Relaxed structures: amorphous Sb24Ga12Ge11.5Se52.5

A learned potential made each cell by melting and quenching, and set its density. DFT then relaxed only the atoms.

A cell of the glass (Ga9Ge9Sb19Se41), relaxed in r2SCAN-D3:
78
Lattice="13.0923 0 0 0 13.0923 0 0 0 13.0923" pbc="T T T"
Se 5.961 5.115 0.1
Se 6.689 9.141 0.395
Sb 4.922 1.245 0.472
Se 3.768 11.944 0.612
Se 2.741 8.072 0.718
Ge 9.25 9.585 0.866
Sb 12.561 3.56 1.123
Se 1.154 1.543 1.229
Ga 0.522 7.198 1.194
Se 9.381 6.337 1.336
Ga 6.938 6.906 1.346
Sb 3.671 5.079 1.519
Se 8.829 1.301 2.019
Se 12.268 8.995 2.141
Sb 5.935 10.876 2.32
Ge 7.816 3.764 2.36
Sb 3.515 2.355 2.72
Se 0.762 5.28 2.684
Se 8.758 10.805 3.087
Se 12.161 12.741 3.208
Sb 11.051 2.165 3.384
Sb 11.069 7.174 3.535
Sb 1.649 10.585 3.464
Se 6.337 6.818 3.679
Sb 7.218 0.662 4.031
Se 6.009 2.987 4.003
Ge 5.222 8.882 3.989
Se 3.678 12.132 4.033
Se 2.868 8.198 4.082
Se 9.334 4.6 4.265
Sb 9.01 8.849 4.82
Se 12.797 3.292 5.473
Ge 11.988 12.271 5.497
Se 0.024 6.862 5.768
Se 0.642 10.629 5.883
Se 8.999 1.066 5.966
Se 5.912 9.752 6.047
Ga 2.28 7.357 6.344
Ge 3.967 11.337 6.44
Ge 12.552 1.265 6.72
Se 3.256 5.096 6.715
Sb 10.733 10.229 6.695
Se 5.46 0.345 6.776
Sb 9.64 4.051 6.815
Ga 1.251 3.836 7.294
Se 9.873 6.729 7.286
Sb 6.786 3.978 7.469
Ga 7.712 12.994 7.656
Se 1.574 1.434 7.832
Ga 12.246 6.729 7.99
Se 8.43 10.74 8.129
Se 6.432 6.401 8.325
Se 3.14 8.471 8.274
Se 10.895 1.338 8.472
Ga 4.922 0.657 9.13
Se 0.021 4.767 9.098
Ge 3.622 6.143 9.115
Se 12.614 8.707 9.23
Ga 8.619 6.547 9.356
Se 3.277 12.125 9.638
Se 4.209 2.859 9.693
Se 7.275 0.611 9.984
Ge 10.178 10.406 10.161
Sb 12.738 1.722 10.27
Sb 6.832 3.259 10.266
Ge 1.404 7.612 10.33
Se 9.534 4.79 10.675
Se 12.933 12.209 10.67
Se 8.861 8.33 10.953
Sb 4.334 10.639 11.403
Sb 2.589 2.015 12.002
Sb 1.719 9.699 12.042
Ga 10.227 6.627 12.147
Se 10.826 1.783 12.204
Se 12.599 6.503 12.204
Se 2.441 4.552 12.39
Se 9.211 11.596 12.354
Sb 11.644 12.543 12.905

A cell of the glass (Ga10Ge9Sb20Se43), relaxed in r2SCAN-D3:
82
Lattice="13.3097 0 0 0 13.3097 0 0 0 13.3097" pbc="T T T"
Se 3.318 10.776 0.197
Sb 6.77 10.954 0.189
Se 4.848 1.315 0.263
Ge 12.932 10.571 0.367
Ga 2.986 13.137 0.56
Ga 6.643 5.416 0.701
Se 0.664 5.856 0.715
Se 10.942 3.309 1.059
Se 8.459 0.832 1.319
Sb 0.213 3.288 1.403
Sb 9.275 11.655 1.435
Se 11.608 8.72 1.474
Ge 6.255 13.154 1.466
Se 4.51 4.989 1.714
Ge 10.486 5.82 1.907
Se 8.173 5.131 2.72
Se 2.561 0.393 2.886
Se 12.053 13.268 2.894
Sb 5.041 7.842 3.101
Se 8.433 8.759 3.214
Se 2.46 8.128 3.327
Sb 0.874 11.853 3.572
Ge 10.795 8.657 3.686
Se 6.093 2.421 3.777
Sb 9.388 2.449 4.115
Sb 5.527 13.174 4.052
Se 2.573 4.33 4.443
Se 11.283 6.348 4.394
Se 5.232 10.115 4.498
Se 8.152 12.468 4.501
Se 12.578 2.909 4.947
Ge 7.562 10.219 4.906
Sb 8.614 6.067 5.238
Se 5.639 6.329 5.185
Se 11.603 10.203 5.224
Sb 11.325 0.657 5.325
Sb 1.787 6.663 5.333
Sb 4.717 3.387 5.753
Se 0.7 12.342 6.076
Se 2.944 1.404 6.32
Se 8.812 3.714 6.313
Sb 1.032 3.167 6.867
Ge 3.976 7.015 6.907
Sb 2.728 10.647 6.994
Se 7.996 9.441 7.092
Ga 10.335 9.678 7.196
Se 1.17 8.744 7.895
Se 8.188 0.259 7.959
Sb 5.878 12.308 7.97
Se 4.743 8.83 8.079
Se 3.972 5.053 8.348
Se 11.13 7.611 8.332
Se 13.244 1.496 8.513
Se 11.423 11.333 8.78
Sb 4.186 1.071 8.872
Se 8.043 5.723 9.122
Ga 12.671 9.29 9.305
Sb 2.298 12.208 9.407
Se 0.142 5.464 9.818
Ga 9.454 7.397 10.08
Se 10.415 3.03 10.186
Ga 12.765 3.045 10.233
Ga 2.512 5.427 10.198
Ge 6.466 4.266 10.427
Sb 8.432 0.367 10.53
Se 8.362 9.476 10.604
Ge 9.774 11.365 10.622
Sb 5.897 6.948 10.748
Sb 3.989 10.457 10.975
Sb 5.749 12.705 10.96
Se 0.076 8.95 11.621
Se 2.982 3.516 11.714
Se 3.212 7.212 11.675
Ga 12.845 6.577 11.92
Ge 0.778 2.493 12.213
Ga 9.937 4.109 12.19
Se 10.429 6.518 12.204
Se 1.184 0.187 12.324
Se 11.039 11.94 12.631
Se 7.599 3.634 12.657
Se 6.987 7.498 13.035
Ga 3.017 5.439 13.269

A cell of the glass (Ga10Ge9Sb18Se41), relaxed in r2SCAN-D3:
78
Lattice="13.0776 0 0 0 13.0776 0 0 0 13.0776" pbc="T T T"
Se 0.293 6.743 0.086
Sb 9.848 9.742 0.172
Ge 0.521 11.281 0.253
Se 7.285 10.297 0.411
Se 2.491 9.837 0.464
Sb 6.401 2.356 0.585
Se 12.815 3.145 0.996
Se 3.931 5.986 1.421
Se 5.298 0.005 1.509
Ge 3.201 1.351 1.59
Se 8.225 6.351 1.835
Ge 11.935 0.957 2.011
Ga 1.715 6.629 2.024
Se 1.327 12.977 1.995
Sb 11.328 5.044 2.122
Sb 6.409 8.376 2.164
Sb 8.821 1.814 2.455
Sb 5.593 3.864 2.999
Se 4.402 10.369 3.117
Sb 10.376 8.573 3.161
Se 3.398 2.621 3.566
Se 0.51 5.049 3.601
Se 1.465 8.555 3.716
Se 11.553 10.806 3.81
Sb 8.257 11.897 3.75
Se 9.952 3.783 3.856
Sb 5.555 12.803 4.196
Se 7.085 2.081 4.448
Sb 7.883 9.193 4.459
Se 4.663 6.576 4.567
Ge 3.707 8.77 4.687
Ga 0.252 6.93 5.119
Se 11.053 7.477 5.517
Se 12.382 0.412 5.741
Ga 11.653 9.928 6.064
Ge 8.741 12.424 6.369
Se 1.838 3.308 6.459
Se 7.994 6.354 6.464
Se 2.815 12.792 6.506
Sb 10.27 1.545 6.726
Ga 5.709 6.303 6.701
Se 4.349 9.404 6.861
Se 6.455 12.483 7.192
Se 1.28 7.081 7.279
Se 9.621 10.414 7.299
Se 11.241 4.552 7.439
Sb 0.955 1.149 7.598
Ga 0.42 9.437 7.586
Ge 2.512 10.724 7.65
Se 7.786 3.182 8.386
Ga 2.849 3.837 8.505
Sb 9.2 5.502 8.693
Se 4.581 5.646 8.688
Ga 12.88 5.747 8.747
Se 10.842 0.773 9.156
Ga 5.947 0.013 9.467
Se 4.339 2.063 9.489
Se 7.913 9.037 9.641
Ga 5.913 3.831 9.785
Ge 2.974 10.756 10.045
Se 1.21 4.418 10.139
Se 11.43 7.11 10.068
Ga 9.017 2.01 10.156
Sb 12.494 9.516 10.172
Se 2.91 8.317 10.302
Sb 9.752 10.717 10.469
Se 1.054 11.99 10.837
Se 4.928 11.552 11.012
Se 7.566 0.447 11.163
Sb 12.116 2.179 11.612
Se 9.984 3.661 11.597
Sb 6.588 8.326 11.732
Se 6.295 4.796 11.931
Ge 1.264 8.57 11.996
Ge 3.667 4.955 12.24
Sb 9.028 7.025 12.541
Se 3.191 2.416 12.611
Se 10.964 0.199 12.876

A cell of the glass (Ga9Ge9Sb19Se41), relaxed in r2SCAN-D3:
78
Lattice="13.0923 0 0 0 13.0923 0 0 0 13.0923" pbc="T T T"
Sb 4.242 1.765 0.059
Se 6.783 3.874 0.129
Ge 11.839 5.611 0.088
Ga 10.038 12.908 0.163
Ga 8.947 2.929 0.498
Ga 1.764 7.411 0.54
Sb 5.434 9.141 0.565
Se 4.19 6.796 0.675
Se 2.788 12.854 0.999
Ga 7.757 5.859 1.131
Se 1.33 9.646 1.313
Se 12.122 12.922 1.275
Sb 10.224 9.06 1.593
Se 9.979 4.84 1.674
Se 8.507 0.908 1.759
Ga 1.875 4.075 2.145
Se 0.455 6.028 2.08
Sb 3.447 10.128 2.741
Sb 5.161 2.1 2.786
Ga 4.803 6.36 2.986
Ge 10.68 0.941 3.125
Sb 12.259 10.509 3.123
Se 0.775 2.233 3.293
Se 7.085 6.746 3.26
Sb 2.828 0.471 3.49
Se 3.831 4.208 3.604
Se 3.298 7.819 4.223
Se 9.959 11.797 4.18
Se 6.14 12.065 4.584
Se 12.052 8.318 4.723
Se 7.933 2.581 4.788
Ga 0.619 3.077 5.644
Se 0.882 5.383 5.903
Se 11.41 2.351 5.986
Sb 4.365 11.017 6.155
Sb 5.09 8.16 6.256
Sb 0.202 11.783 6.387
Sb 7.231 0.713 6.458
Ge 7.822 4.473 6.492
Se 10.204 5.702 6.615
Ge 9.56 12.332 6.565
Ge 11.911 9.526 6.726
Se 2.002 1.471 6.812
Ge 4.567 2.065 6.775
Se 4.855 4.465 7.126
Se 9.498 9.947 7.201
Ga 2.667 5.339 7.448
Ge 10.75 3.749 7.87
Sb 11.606 0.323 7.989
Se 3.153 7.718 8.029
Se 5.859 11.123 8.323
Se 1.855 11.242 8.311
Se 8.563 2.867 8.376
Se 12.708 8.134 8.506
Se 7.171 7.462 8.681
Ge 9.714 7.123 8.824
Ga 2.198 2.001 9.208
Se 4.612 1.71 9.289
Se 1.963 4.334 9.558
Sb 8.386 12.716 9.807
Sb 12.341 4.632 9.956
Sb 9.328 10.024 10.03
Sb 0.545 9.906 10.16
Se 11.48 11.506 10.191
Sb 4.412 12.249 10.153
Sb 6.968 5.67 10.541
Ge 3.935 7.144 10.574
Se 9.681 5.394 10.675
Se 0.94 0.742 10.781
Se 1.491 7.024 11.289
Se 4.136 9.518 11.454
Se 6.535 12.66 11.594
Se 10.116 1.807 11.726
Sb 12.731 2.621 12.079
Se 7.558 7.451 12.41
Se 11.622 8.039 12.786
Se 2.528 3.689 12.994
Se 9.042 10.716 13.034

A cell of the glass (Ga9Ge9Sb19Se41), relaxed in r2SCAN-D3:
78
Lattice="13.0923 0 0 0 13.0923 0 0 0 13.0923" pbc="T T T"
Se 9.38 0.714 0.032
Ga 6.606 4.037 0.194
Se 8.998 4.453 0.428
Se 2.926 4.895 0.559
Se 3.402 9.434 0.6
Ge 1.512 7.755 0.919
Se 12.88 9.683 1.1
Se 9.375 7.637 1.534
Se 3.395 1.145 1.798
Se 12.628 0.927 2.028
Sb 6.007 0.973 2.355
Ge 3.506 3.584 2.498
Ga 10.974 9.096 2.496
Se 6.001 3.624 2.591
Se 12.209 4.599 2.584
Se 6.634 10.508 2.594
Se 5.571 6.923 2.719
Ga 7.614 8.18 3.014
Sb 4.3 9.261 2.978
Se 10.034 11.212 3.041
Sb 9.587 4.671 3.368
Se 1.919 7.306 3.452
Se 9.207 2.039 3.71
Ga 12.789 2.45 3.867
Se 1.221 11.239 3.88
Sb 12.043 12.5 4.032
Ga 12.97 6.157 4.255
Se 11.653 8.152 4.698
Ga 0.789 9.114 4.716
Se 5.544 0.564 4.835
Se 1.655 1.643 5.099
Ge 2.865 3.662 5.129
Se 8.145 8.309 5.328
Sb 7.241 10.776 5.27
Sb 10.897 2.303 5.773
Ge 7.578 1.675 5.936
Se 10.353 4.81 5.947
Se 6.901 4.053 6.111
Se 0.783 4.947 6.145
Se 4.919 10.084 6.266
Se 4.264 6.417 6.593
Se 1.7 8.947 7
Sb 4.682 3.908 7.348
Ga 2.017 6.593 7.463
Se 11.728 11.376 7.536
Se 2.129 12.128 7.744
Sb 5.998 8.276 7.85
Se 5.715 0.448 8.02
Se 11.487 7.585 8.217
Sb 0.215 0.626 8.288
Ge 12.845 9.542 8.402
Se 7.985 10.363 8.413
Ge 3.573 0.247 9.173
Se 9.226 0.433 9.241
Se 2.328 2.293 9.317
Se 11.882 3.964 9.333
Ge 7.132 12.364 9.544
Sb 8.45 3.129 9.771
Ge 12.589 6.203 9.834
Se 1.851 6.306 9.813
Se 4.561 8.947 9.963
Se 7.462 5.819 10.157
Sb 5.094 4.838 10.265
Sb 8.692 8.734 10.36
Se 0.698 9.962 10.529
Se 12.694 0.387 11.044
Ga 10.361 12.738 11.258
Sb 6 2.31 11.358
Sb 3.504 12.15 11.529
Sb 12.468 3 11.703
Se 11.672 6.711 11.943
Sb 6.305 9.205 11.888
Ge 9.778 2.774 12.033
Ga 12.117 9.081 11.969
Se 10.045 10.414 11.968
Sb 6.327 12.162 12.056
Sb 2.978 1.822 12.245
Sb 5.081 6.233 12.946

A cell of the glass (Ga10Ge9Sb18Se41), relaxed in r2SCAN-D3:
78
Lattice="13.0776 0 0 0 13.0776 0 0 0 13.0776" pbc="T T T"
Sb 7.525 1.892 0.29
Se 9.342 5.615 0.251
Se 11.17 9.27 0.505
Se 3.395 1.713 0.555
Se 0.249 6.102 0.597
Ge 3.848 9.782 1.049
Ga 0.21 10.119 1.308
Sb 7.495 12.185 1.316
Sb 10.625 3.83 1.694
Se 4.106 7.528 1.815
Ge 5.403 2.515 1.877
Se 12.706 12.357 2.045
Sb 1.68 3.126 2.309
Sb 7.719 8.4 2.507
Se 8.47 2.745 2.561
Ge 12.843 6.657 2.821
Se 3.769 10.829 3.236
Se 9.408 12.437 3.206
Sb 10.134 9.728 3.305
Se 0.575 8.875 3.426
Se 10.567 6.77 3.523
Se 5.565 0.831 3.632
Sb 4.424 4.463 3.601
Sb 1.541 0.651 3.733
Ga 2.992 8.529 3.691
Se 0.688 5.093 4.311
Se 6.74 5.577 4.274
Sb 6.326 10.129 4.292
Se 10.105 3.381 5.129
Se 12.674 1.448 5.168
Ge 4.929 2.424 5.289
Ge 8.072 12.087 5.31
Se 8.808 9.683 5.72
Sb 11.406 5.489 5.827
Ga 8.06 4.409 5.863
Se 3.192 7.737 5.89
Sb 5.743 8.065 6.225
Se 1.381 11.261 6.168
Ge 3.787 12.169 6.361
Se 3.134 1.514 6.5
Se 6.808 2.537 6.907
Ga 12.972 12.999 6.945
Se 12.641 8.323 7.218
Se 8.91 6.12 7.374
Se 10.735 12.18 7.45
Se 0.732 4.646 7.658
Se 4.264 5.023 8.019
Sb 1.794 9.697 8.345
Sb 5.993 9.959 8.455
Sb 10.816 9.688 8.601
Se 10.827 2.797 8.769
Ga 0.068 6.533 8.932
Se 3.971 11.556 8.851
Se 0.953 0.725 9.029
Ga 5.917 3.59 9.027
Ga 0.123 3 9.238
Ga 9.503 4.855 9.345
Ga 10.372 0.518 9.575
Ge 3.891 6.307 9.925
Se 5.684 7.913 10.013
Se 4.615 1.812 10.123
Se 11.096 6.606 10.268
Se 8.203 0.006 10.352
Se 1.798 7.361 10.39
Sb 12.899 10.311 10.439
Se 7.585 4.324 10.576
Ge 12.445 12.9 10.704
Se 8.611 9.414 11.239
Se 0.97 3.531 11.447
Ge 3.358 3.101 11.595
Se 4.328 5.216 12.042
Sb 9.404 11.716 12.225
Se 5.445 10.606 12.606
Se 10.755 2.046 12.811
Ga 11.251 6.914 12.808
Sb 6.856 8.411 12.807
Se 1.972 10.151 12.806
Sb 0.101 1.105 13.063
